Relaxed crystal structures

Cs3BiBr6 (Fm-3m), relaxed in r2SCAN+rVV10:
{"group": "Fm-3m", "cell": {"a": 12.288}, "sites": [["Cs", "8c", 0.25, 0.25, 0.25], ["Cs", "4a", 0, 0, 0], ["Bi", "4b", 0.5, 0.5, 0.5], ["Br", "24e", 0.2694, 0, 0]]}

Cs2BiTaO6 (Fm-3m), relaxed in r2SCAN+rVV10:
{"group": "Fm-3m", "cell": {"a": 8.376}, "sites": [["Cs", "8c", 0.25, 0.25, 0.25], ["Ta", "4a", 0, 0, 0], ["Bi", "4b", 0.5, 0.5, 0.5], ["O", "24e", 0.2403, 0, 0]]}

CsBi2F7 (Fm-3m), relaxed in r2SCAN+rVV10:
{"group": "Fm-3m", "cell": {"a": 9.046}, "sites": [["Cs", "4a", 0, 0, 0], ["F", "4b", 0.5, 0.5, 0.5], ["Bi", "8c", 0.25, 0.25, 0.25], ["F", "24d", 0, 0.25, 0.25]]}
